Relaxed crystal structures

NaInO2 (Fd-3m), relaxed in r2SCAN:
{"group": "Fd-3m", "origin": 2, "cell": {"a": 9.222}, "sites": [["Na", "16c", 0, 0, 0], ["In", "16d", 0.5, 0.5, 0.5], ["O", "32e", 0.261, 0.261, 0.261]]}

KInO2 (Fd-3m), relaxed in r2SCAN:
{"group": "Fd-3m", "origin": 2, "cell": {"a": 9.692}, "sites": [["K", "16c", 0, 0, 0], ["In", "16d", 0.5, 0.5, 0.5], ["O", "32e", 0.2694, 0.2694, 0.2694]]}

Na5InO4 (P-42m), relaxed in r2SCAN:
{"group": "P-42m", "cell": {"a": 5.488, "c": 5.046}, "sites": [["In", "1a", 0, 0, 0], ["Na", "1b", 0.5, 0.5, 0.5], ["Na", "2e", 0.5, 0, 0], ["Na", "2f", 0.5, 0, 0.5], ["O", "4n", 0.2274, 0.2274, 0.2311]]}

KNa4InO4 (P-42m), relaxed in r2SCAN:
{"group": "P-42m", "cell": {"a": 5.612, "c": 5.176}, "sites": [["In", "1a", 0, 0, 0], ["K", "1b", 0.5, 0.5, 0.5], ["Na", "2e", 0.5, 0, 0], ["Na", "2f", 0.5, 0, 0.5], ["O", "4n", 0.2214, 0.2214, 0.223]]}

KNa3In4O8 (R-3m), relaxed in r2SCAN:
{"group": "R-3m", "cell": {"a": 6.659, "c": 16.064}, "sites": [["K", "3a", 0, 0, 0], ["Na", "9d", 0.5, 0, 0.5], ["In", "3b", 0, 0, 0.5], ["In", "9e", 0.5, 0, 0], ["O", "6c", 0, 0, 0.2614], ["O", "18h", 0.187, 0.813, 0.0804]]}
